Relaxed surfaces of PdTi7Si16O48 (P1)

Miller indices refer to the conventional cell with roughly a = 9.6 Å, b = 8.7 Å, c = 10.6 Å, alpha = 89.7°, beta = 110.1°, gamma = 89.3°. A slab's termination, or an adsorbate's site, needn't be the most stable one. Unless it was free, the lattice is the bulk crystal's, which may come from another functional.

A (100) slab (96 O, 2 Pd, 32 Si and 14 Ti atoms), relaxed in r2SCAN with the first 83 atoms held:
144
Lattice="8.7111 0 0 -0.0776 10.5735 0 0 0 32.8553" pbc="T T F"
O 8.06 4.992 11.846
O 0.617 7.607 11.808
O 0.708 2.407 11.874
O 2.167 4.638 11.855
O 4.423 5.955 11.863
O 8.183 10.239 11.92
O 4.456 0.682 12.037
O 4.463 3.305 12.025
O 6.663 7.276 12.035
O 4.427 8.6 12.02
O 2.146 9.873 12.033
O 6.76 2.032 12.248
Si 3.672 4.645 12.419
Si 5.13 7.252 12.502
Si 5.197 1.991 12.611
Si 3.674 9.919 12.558
Si 0.766 7.564 13.448
Si 0.768 2.397 13.52
Si 7.893 4.987 13.5
Si 8.091 10.233 13.549
O 2.299 2.499 14.033
O 8.591 3.635 14.049
O 0.048 6.251 14.025
O 2.314 7.58 13.976
O 0.201 0.992 14.074
O 3.743 4.773 14.069
O 6.386 5.102 14.086
O 0.08 8.886 14.078
O 6.559 10.26 14.075
O 5.032 1.929 14.247
O 4.97 7.118 14.159
O 3.816 9.853 14.214
Si 5.004 5.543 14.95
Ti 3.48 8.235 15.205
Ti 5.502 0.309 15.337
Ti 3.534 2.906 15.307
O 4.934 4.137 15.922
O 4.022 6.494 16.196
O 3.938 1.291 16.348
O 5.116 9.219 16.329
O 2.3 8.659 16.507
O 6.709 0.883 16.593
O 2.456 3.506 16.622
O 0.23 10.236 16.627
O 0.107 2.36 16.719
O 0.328 4.975 16.737
O 8.564 7.584 16.693
O 6.566 5.821 16.964
Si 0.805 8.821 17.133
Si 8.222 0.947 17.211
Si 0.983 3.608 17.267
Si 8.116 6.163 17.327
Pd 5.785 4.091 17.659
Si 3.89 6.491 17.87
Si 4.006 1.32 18.008
Si 5.309 9.188 17.979
O 5.024 2.469 18.445
O 4.689 7.772 18.431
O 4.384 5.068 18.482
O 2.392 6.593 18.503
O 4.459 10.448 18.508
O 2.515 1.424 18.649
O 6.807 9.286 18.623
O 8.452 0.905 18.843
O 0.835 8.826 18.782
O 0.973 3.581 18.903
O 8.437 6.218 18.943
O 6.987 3.949 19.085
Ti 1.281 7.211 19.847
Ti 1.372 1.945 19.947
Ti 8.059 9.835 19.867
Ti 8.22 4.584 20.1
O 1.047 0.275 20.965
O 1.061 5.649 21.031
O 2.519 7.88 21.012
O 8.412 8.235 21.002
O 4.775 9.197 21.02
O 8.613 2.907 21.077
O 4.857 1.269 21.177
O 2.576 2.541 21.19
O 4.808 3.924 21.194
O 4.815 6.547 21.182
O 7.016 10.518 21.192
O 8.464 3.994 7.308
O 0.259 6.705 7.262
O 8.325 9.324 7.328
O 0.316 1.339 7.366
O 2.147 4.902 7.351
O 6.489 7.323 7.454
O 6.548 2.379 7.635
O 3.958 2.778 7.615
O 2.158 9.912 7.568
Si 0.644 5.251 7.839
Si 7.977 7.841 7.878
Si 0.641 10.441 7.937
Si 8.13 2.559 7.981
Si 3.335 4.173 8.191
O 4.491 5.341 8.174
O 4.226 8.003 8.277
Si 5.285 6.749 8.407
Pd 5.137 1.519 8.548
Si 3.254 9.262 8.619
O 4.107 10.561 9.16
O 2.52 3.699 9.543
O 0.388 5.335 9.481
O 8.232 7.949 9.509
O 0.551 0.007 9.571
O 8.451 2.683 9.593
O 6.561 0.817 9.742
O 6.165 6.34 9.728
O 2.318 8.633 9.773
Ti 1.057 3.912 10.64
Ti 7.672 6.547 10.718
Ti 0.968 9.201 10.818
Ti 7.803 1.279 10.86
O 7.112 5.286 21.376
Si 4.027 7.889 21.595
Si 5.489 10.507 21.618
Si 4.097 2.578 21.676
Si 5.552 5.232 21.729
Si 1.233 0.231 22.648
Si 8.459 2.888 22.747
Si 1.139 5.623 22.714
Si 8.234 8.223 22.683
O 5.58 0.02 23.214
O 0.532 1.569 23.238
O 0.499 4.237 23.234
O 0.244 6.879 23.211
O 4.135 7.948 23.219
O 0.332 9.519 23.189
O 2.724 0.145 23.3
O 4.13 2.495 23.308
O 5.418 5.104 23.347
O 6.984 2.885 23.425
O 2.604 5.711 23.388
O 6.747 8.259 23.406
Si 5.35 8.301 24.294
Ti 4.277 0.439 24.363
Ti 5.422 3.146 24.449
Ti 4.131 5.769 24.485
O 4.747 9.496 25.229
O 5.222 7.01 25.271
O 5.13 1.69 25.439
O 4.388 4.341 25.486
